Relaxed point defects in GaNaAs2Ca3Te2 (P21/c)

Each is one defect in a periodic cell, named by the atoms that it adds and removes. Nearby atoms may have rearranged, and its site needn't be the most stable one. Unless it was free, the lattice is the bulk crystal's, which may come from another functional.

One Te vacancy (As16Ca24Ga8Na8Te15), relaxed in r2SCAN+rVV10:
71
Lattice="1.2963 8.9223 -7.4766 1.2963 -8.9223 -7.4766 -11.9885 0 -14.9678" pbc="T T T"
Na -8.974 -1.023 -26.647
As -8.368 1.286 -25.071
Ca -6.965 -1.071 -23.725
Na -9.626 -3.445 -22.892
Ga -9.696 1.218 -22.859
Na -9.615 5.501 -22.908
Te -5.323 1.095 -22.103
As -9.149 -0.934 -21.692
As -9.008 -5.773 -21.328
As -9.027 3.165 -21.327
Ca -3.707 -1.105 -20.56
Ca -7.611 -3.387 -19.973
Ca -7.607 5.524 -19.981
Ca -7.582 1.101 -19.896
Ga -10.344 -5.702 -19.118
Na -10.264 -1.035 -19.126
Ga -10.338 3.246 -19.112
Te -2.121 1.156 -18.976
Te -5.965 -5.572 -18.387
Te -6.001 -1.142 -18.382
Te -5.98 3.355 -18.341
As -9.798 -3.555 -17.974
As -9.787 5.392 -17.955
As -9.655 1.3 -17.574
Ca -0.522 -1.109 -17.518
Ca -4.352 -3.363 -16.835
Ca -4.43 1.113 -16.788
Ca -4.353 5.573 -16.832
Ca -8.229 -5.563 -16.163
Ca -8.178 -0.952 -16.158
Ca -8.205 3.321 -16.104
As 1.056 0.927 -15.703
Ga -10.993 1.214 -15.378
Te -2.747 -5.618 -15.257
Te -2.792 -1.088 -15.3
Te -2.756 3.303 -15.261
Te -6.646 -3.298 -14.671
Te -6.647 5.606 -14.661
Ga 1.615 -1.223 -14.549
As -10.411 -0.927 -14.224
Ca -1.168 -3.357 -13.774
Ca -1.162 5.558 -13.771
Ca -1.127 1.069 -13.681
Ca -5.041 -5.567 -13.088
Ca -5.047 -1.056 -13.134
Ca -5.059 3.316 -13.128
Ca -8.826 1.086 -12.473
As 0.291 -1.304 -12.338
As 0.413 -5.395 -11.956
As 0.406 3.512 -11.97
Te -3.443 -3.338 -11.58
Te -3.436 5.536 -11.577
Te -3.414 1.149 -11.541
Te -7.289 -1.147 -10.941
Ga 0.967 -3.24 -10.804
Na 0.897 1.01 -10.758
Ga 0.963 5.665 -10.812
Ca -1.795 -5.515 -9.956
Ca -1.817 -1.102 -10.038
Ca -1.787 3.386 -9.95
Ca -5.683 1.106 -9.355
As -0.359 -3.161 -8.599
As -0.362 5.755 -8.605
As -0.244 0.931 -8.216
Te -4.07 -1.096 -7.818
Ga 0.313 -1.222 -7.062
Na 0.255 -5.487 -7.035
Na 0.246 3.444 -7.029
Ca -2.437 1.068 -6.191
As -1.003 -1.304 -4.856
Na -0.392 1.02 -3.286
